Relaxed surfaces of Hf2NbRh2B3 (Cmcm)

Miller indices refer to the conventional cell with roughly a = 3.4 Å, b = 37.3 Å, c = 3.1 Å. A slab's termination, or an adsorbate's site, needn't be the most stable one. Unless it was free, the lattice is the bulk crystal's, which may come from another functional.

A (010) slab (6 B, 4 Hf, 2 Nb and 4 Rh atoms), relaxed in RPBE:
16
Lattice="3.1457 0 0 0 3.4662 0 0 0 32.294" pbc="T T F"
Rh 0.786 0 7.544
Hf 2.359 1.733 8.856
Rh 0.786 0 10.512
Nb 2.359 1.733 12.149
B 0.786 0 12.901
B 2.359 0 13.842
Hf 0.786 1.733 14.769
B 2.359 0 15.692
B 0.786 0 16.602
Hf 2.359 1.733 17.526
B 0.786 0 18.452
B 2.359 0 19.393
Nb 0.786 1.733 20.145
Rh 2.359 0 21.782
Hf 0.786 1.733 23.438
Rh 2.359 0 24.75

A (010) slab with O added as an adsorbate (24 B, 16 Hf, 8 Nb, 1 O and 16 Rh atoms), relaxed in RPBE with the first 52 atoms held:
65
Lattice="0 6.9325 0 -6.2914 -3.4662 0 0 0 32.294" pbc="T T F"
Rh -5.505 0 6.294
Rh -2.359 0 6.294
Rh -5.505 3.466 6.294
Rh -2.359 3.466 6.294
Hf -3.932 -1.733 7.606
Hf -3.932 1.733 7.606
Hf -0.786 1.733 7.606
Hf -0.786 5.199 7.606
Rh -5.505 0 9.262
Rh -2.359 0 9.262
Rh -5.505 3.466 9.262
Rh -2.359 3.466 9.262
Nb -3.932 -1.733 10.899
Nb -3.932 1.733 10.899
Nb -0.786 1.733 10.899
Nb -0.786 5.199 10.899
B -5.505 0 11.651
B -2.359 0 11.651
B -5.505 3.466 11.651
B -2.359 3.466 11.651
B -3.932 0 12.592
B -0.786 0 12.592
B -3.932 3.466 12.592
B -0.786 3.466 12.592
Hf -5.505 -1.733 13.519
Hf -5.505 1.733 13.519
Hf -2.359 1.733 13.519
Hf -2.359 5.199 13.519
B -3.932 0 14.442
B -0.786 0 14.442
B -3.932 3.466 14.442
B -0.786 3.466 14.442
B -5.505 0 15.352
B -2.359 0 15.352
B -5.505 3.466 15.352
B -2.359 3.466 15.352
Hf -3.932 -1.733 16.276
Hf -3.932 1.733 16.276
Hf -0.786 1.733 16.276
Hf -0.786 5.199 16.276
B -5.505 0 17.202
B -2.359 0 17.202
B -5.505 3.466 17.202
B -2.359 3.466 17.202
B -3.932 0 18.143
B -0.786 0 18.143
B -3.932 3.466 18.143
B -0.786 3.466 18.143
Nb -5.505 -1.733 18.895
Nb -5.505 1.733 18.895
Nb -2.359 1.733 18.895
Nb -2.359 5.199 18.895
Rh -3.932 0 20.522
Rh -0.786 0.168 20.533
Rh -0.786 3.298 20.533
Rh -3.932 3.466 20.522
Hf -5.483 1.733 22.097
Hf -2.382 5.199 22.097
Hf -5.537 -1.733 22.342
Hf -2.327 1.733 22.342
Rh -3.932 0 23.49
Rh -3.932 3.466 23.49
Rh -0.786 -0.401 23.616
Rh -0.786 3.868 23.616
O -0.786 1.733 23.724

A (010) slab (24 B, 16 Hf, 8 Nb and 16 Rh atoms), relaxed in RPBE with the first 52 atoms held:
64
Lattice="0 6.9325 0 -6.2914 -3.4662 0 0 0 32.294" pbc="T T F"
Rh -5.505 0 6.294
Rh -2.359 0 6.294
Rh -5.505 3.466 6.294
Rh -2.359 3.466 6.294
Hf -3.932 -1.733 7.606
Hf -3.932 1.733 7.606
Hf -0.786 1.733 7.606
Hf -0.786 5.199 7.606
Rh -5.505 0 9.262
Rh -2.359 0 9.262
Rh -5.505 3.466 9.262
Rh -2.359 3.466 9.262
Nb -3.932 -1.733 10.899
Nb -3.932 1.733 10.899
Nb -0.786 1.733 10.899
Nb -0.786 5.199 10.899
B -5.505 0 11.651
B -2.359 0 11.651
B -5.505 3.466 11.651
B -2.359 3.466 11.651
B -3.932 0 12.592
B -0.786 0 12.592
B -3.932 3.466 12.592
B -0.786 3.466 12.592
Hf -5.505 -1.733 13.519
Hf -5.505 1.733 13.519
Hf -2.359 1.733 13.519
Hf -2.359 5.199 13.519
B -3.932 0 14.442
B -0.786 0 14.442
B -3.932 3.466 14.442
B -0.786 3.466 14.442
B -5.505 0 15.352
B -2.359 0 15.352
B -5.505 3.466 15.352
B -2.359 3.466 15.352
Hf -3.932 -1.733 16.276
Hf -3.932 1.733 16.276
Hf -0.786 1.733 16.276
Hf -0.786 5.199 16.276
B -5.505 0 17.202
B -2.359 0 17.202
B -5.505 3.466 17.202
B -2.359 3.466 17.202
B -3.932 0 18.143
B -0.786 0 18.143
B -3.932 3.466 18.143
B -0.786 3.466 18.143
Nb -5.505 -1.733 18.895
Nb -5.505 1.733 18.895
Nb -2.359 1.733 18.895
Nb -2.359 5.199 18.895
Rh -3.932 0 20.532
Rh -0.786 0.064 20.532
Rh -0.786 3.403 20.532
Rh -3.932 3.466 20.532
Hf -5.502 -1.733 22.206
Hf -5.509 1.733 22.163
Hf -2.362 1.733 22.206
Hf -2.356 5.199 22.163
Rh -3.932 0 23.492
Rh -0.786 -0.025 23.493
Rh -3.932 3.466 23.492
Rh -0.786 3.491 23.493

A (010) slab with CO added as an adsorbate (24 B, 1 C, 16 Hf, 8 Nb, 1 O and 16 Rh atoms), relaxed in RPBE with the first 52 atoms held:
66
Lattice="0 6.9325 0 -6.2914 -3.4662 0 0 0 32.294" pbc="T T F"
Rh -5.505 0 6.294
Rh -2.359 0 6.294
Rh -5.505 3.466 6.294
Rh -2.359 3.466 6.294
Hf -3.932 -1.733 7.606
Hf -3.932 1.733 7.606
Hf -0.786 1.733 7.606
Hf -0.786 5.199 7.606
Rh -5.505 0 9.262
Rh -2.359 0 9.262
Rh -5.505 3.466 9.262
Rh -2.359 3.466 9.262
Nb -3.932 -1.733 10.899
Nb -3.932 1.733 10.899
Nb -0.786 1.733 10.899
Nb -0.786 5.199 10.899
B -5.505 0 11.651
B -2.359 0 11.651
B -5.505 3.466 11.651
B -2.359 3.466 11.651
B -3.932 0 12.592
B -0.786 0 12.592
B -3.932 3.466 12.592
B -0.786 3.466 12.592
Hf -5.505 -1.733 13.519
Hf -5.505 1.733 13.519
Hf -2.359 1.733 13.519
Hf -2.359 5.199 13.519
B -3.932 0 14.442
B -0.786 0 14.442
B -3.932 3.466 14.442
B -0.786 3.466 14.442
B -5.505 0 15.352
B -2.359 0 15.352
B -5.505 3.466 15.352
B -2.359 3.466 15.352
Hf -3.932 -1.733 16.276
Hf -3.932 1.733 16.276
Hf -0.786 1.733 16.276
Hf -0.786 5.199 16.276
B -5.505 0 17.202
B -2.359 0 17.202
B -5.505 3.466 17.202
B -2.359 3.466 17.202
B -3.932 0 18.143
B -0.786 0 18.143
B -3.932 3.466 18.143
B -0.786 3.466 18.143
Nb -5.505 -1.733 18.895
Nb -5.505 1.733 18.895
Nb -2.359 1.733 18.895
Nb -2.359 5.199 18.895
Rh -3.932 -0.02 20.515
Rh -0.79 -0.019 20.525
Rh -0.784 3.486 20.525
Rh -3.933 3.483 20.576
Hf -5.513 -1.711 22.177
Hf -5.508 1.715 22.177
Hf -2.355 1.714 22.163
Hf -2.354 5.222 22.189
Rh -3.932 0.008 23.483
Rh -0.74 0.007 23.49
Rh -0.835 3.46 23.489
Rh -3.933 3.462 23.567
C -3.934 3.449 25.468
O -3.933 3.439 26.628

A (010) slab with CO added as an adsorbate (24 B, 1 C, 16 Hf, 8 Nb, 1 O and 16 Rh atoms), relaxed in RPBE with the first 52 atoms held:
66
Lattice="0 6.9325 0 -6.2914 -3.4662 0 0 0 32.294" pbc="T T F"
Rh -5.505 0 6.294
Rh -2.359 0 6.294
Rh -5.505 3.466 6.294
Rh -2.359 3.466 6.294
Hf -3.932 -1.733 7.606
Hf -3.932 1.733 7.606
Hf -0.786 1.733 7.606
Hf -0.786 5.199 7.606
Rh -5.505 0 9.262
Rh -2.359 0 9.262
Rh -5.505 3.466 9.262
Rh -2.359 3.466 9.262
Nb -3.932 -1.733 10.899
Nb -3.932 1.733 10.899
Nb -0.786 1.733 10.899
Nb -0.786 5.199 10.899
B -5.505 0 11.651
B -2.359 0 11.651
B -5.505 3.466 11.651
B -2.359 3.466 11.651
B -3.932 0 12.592
B -0.786 0 12.592
B -3.932 3.466 12.592
B -0.786 3.466 12.592
Hf -5.505 -1.733 13.519
Hf -5.505 1.733 13.519
Hf -2.359 1.733 13.519
Hf -2.359 5.199 13.519
B -3.932 0 14.442
B -0.786 0 14.442
B -3.932 3.466 14.442
B -0.786 3.466 14.442
B -5.505 0 15.352
B -2.359 0 15.352
B -5.505 3.466 15.352
B -2.359 3.466 15.352
Hf -3.932 -1.733 16.276
Hf -3.932 1.733 16.276
Hf -0.786 1.733 16.276
Hf -0.786 5.199 16.276
B -5.505 0 17.202
B -2.359 0 17.202
B -5.505 3.466 17.202
B -2.359 3.466 17.202
B -3.932 0 18.143
B -0.786 0 18.143
B -3.932 3.466 18.143
B -0.786 3.466 18.143
Nb -5.505 -1.733 18.895
Nb -5.505 1.733 18.895
Nb -2.359 1.733 18.895
Nb -2.359 5.199 18.895
Rh -4.003 -0.018 20.538
Rh -0.715 0.018 20.537
Rh -0.752 3.443 20.531
Rh -3.965 3.489 20.531
Hf -2.361 1.733 22.124
Hf -2.354 5.199 22.124
Hf -5.503 -1.734 22.285
Hf -5.504 1.734 22.257
Rh -3.916 3.456 23.496
Rh -0.799 3.476 23.496
Rh -3.736 0.002 23.605
Rh -0.98 -0.003 23.605
C -2.357 -0.005 25.18
O -2.364 -0.011 26.358
